Relaxed surfaces of Mg2Sn4Rh2Pd (P3m1)

Miller indices refer to the conventional cell with roughly a = 4.4 Å, c = 10.9 Å. A slab's termination, or an adsorbate's site, needn't be the most stable one. Unless it was free, the lattice is the bulk crystal's, which may come from another functional.

A (0001) slab (2 Mg, 1 Pd, 2 Rh and 4 Sn atoms), relaxed in RPBE with the first 3 atoms held:
9
Lattice="4.5041 0 0 -2.2521 3.9007 0 0 0 23.6166" pbc="T T F"
Sn 0 2.6 10.925
Rh 2.252 1.3 11.779
Mg 0 0 12.757
Sn 0 0 7.316
Pd 0 2.6 8.133
Mg 2.252 1.3 9.08
Sn 2.252 1.3 14.502
Rh 0 0 15.497
Sn 0 2.6 16.376

A (0001) slab with H added as an adsorbate (1 H, 6 Mg, 3 Pd, 6 Rh and 12 Sn atoms), relaxed in RPBE with the first 18 atoms held:
28
Lattice="0 7.8014 0 -6.7562 3.9007 0 0 0 23.6166" pbc="T T F"
Sn -4.504 2.6 5.99
Sn 0 2.6 5.99
Sn -2.252 6.501 5.99
Rh 0 0 6.87
Rh -2.252 3.901 6.87
Rh -4.504 7.801 6.87
Sn -2.252 1.3 7.864
Sn -4.504 5.201 7.864
Sn 0 5.201 7.864
Mg 0 0 9.61
Mg -2.252 3.901 9.61
Mg -4.504 7.801 9.61
Rh -2.252 1.3 10.588
Rh -4.504 5.201 10.588
Rh 0 5.201 10.588
Sn -4.504 2.6 11.442
Sn 0 2.6 11.442
Sn -2.252 6.501 11.442
Mg -2.207 1.274 13.315
Mg -4.55 5.175 13.315
Mg 0 5.253 13.315
Pd -4.484 2.589 14.217
Pd 0 2.624 14.217
Pd -2.272 6.489 14.216
Sn -2.252 3.9 14.972
Sn -4.504 7.802 14.972
Sn -0.001 7.801 15.134
H -0.003 7.799 16.889

A (0001) slab with H added as an adsorbate (1 H, 6 Mg, 3 Pd, 6 Rh and 12 Sn atoms), relaxed in RPBE with the first 18 atoms held:
28
Lattice="0 7.8014 0 -6.7562 3.9007 0 0 0 23.6166" pbc="T T F"
Sn 0 0 6.066
Sn -2.252 3.901 6.066
Sn -4.504 7.801 6.066
Pd -4.504 2.6 6.883
Pd 0 2.6 6.883
Pd -2.252 6.501 6.883
Mg -2.252 1.3 7.83
Mg -4.504 5.201 7.83
Mg 0 5.201 7.83
Sn -4.504 2.6 9.675
Sn 0 2.6 9.675
Sn -2.252 6.501 9.675
Rh -2.252 1.3 10.529
Rh -4.504 5.201 10.529
Rh 0 5.201 10.529
Mg 0 0 11.507
Mg -2.252 3.901 11.507
Mg -4.504 7.801 11.507
Sn -6.734 9.089 13.236
Sn -4.503 5.228 13.256
Sn -2.275 9.088 13.256
Rh -2.267 3.914 14.278
Rh -0.019 7.807 14.278
Rh -4.514 7.807 14.422
Sn -4.516 2.646 15.123
Sn -0.045 2.588 15.123
Sn -2.173 6.455 15.234
H -3.98 7.499 15.947

A (0001) slab with CO added as an adsorbate (1 C, 6 Mg, 1 O, 3 Pd, 6 Rh and 12 Sn atoms), relaxed in RPBE with the first 18 atoms held:
29
Lattice="0 7.8014 0 -6.7562 3.9007 0 0 0 23.6166" pbc="T T F"
Sn 0 0 6.066
Sn -2.252 3.901 6.066
Sn -4.504 7.801 6.066
Pd -4.504 2.6 6.883
Pd 0 2.6 6.883
Pd -2.252 6.501 6.883
Mg -2.252 1.3 7.83
Mg -4.504 5.201 7.83
Mg 0 5.201 7.83
Sn -4.504 2.6 9.675
Sn 0 2.6 9.675
Sn -2.252 6.501 9.675
Rh -2.252 1.3 10.529
Rh -4.504 5.201 10.529
Rh 0 5.201 10.529
Mg 0 0 11.507
Mg -2.252 3.901 11.507
Mg -4.504 7.801 11.507
Sn -2.193 1.266 13.243
Sn -4.563 5.167 13.243
Sn 0 5.269 13.243
Rh -2.252 3.901 14.265
Rh -4.504 7.802 14.265
Rh 0 0 14.741
Sn -4.372 2.524 15.145
Sn 0 2.754 15.145
Sn -2.385 6.425 15.144
C -0.002 0.001 16.607
O -0.003 0.001 17.775

A (0001) slab (6 Mg, 3 Pd, 6 Rh and 12 Sn atoms), relaxed in RPBE with the first 18 atoms held:
27
Lattice="0 7.8014 0 -6.7562 3.9007 0 0 0 23.6166" pbc="T T F"
Sn 0 0 6.066
Sn -2.252 3.901 6.066
Sn -4.504 7.801 6.066
Pd -4.504 2.6 6.883
Pd 0 2.6 6.883
Pd -2.252 6.501 6.883
Mg -2.252 1.3 7.83
Mg -4.504 5.201 7.83
Mg 0 5.201 7.83
Sn -4.504 2.6 9.675
Sn 0 2.6 9.675
Sn -2.252 6.501 9.675
Rh -2.252 1.3 10.529
Rh -4.504 5.201 10.529
Rh 0 5.201 10.529
Mg 0 0 11.507
Mg -2.252 3.901 11.507
Mg -4.504 7.801 11.507
Sn -2.252 1.3 13.255
Sn -4.505 5.201 13.255
Sn 0 5.201 13.255
Rh 0 0 14.252
Rh -2.252 3.901 14.253
Rh -4.504 7.801 14.253
Sn -4.505 2.601 15.158
Sn 0 2.6 15.158
Sn -2.251 6.502 15.158
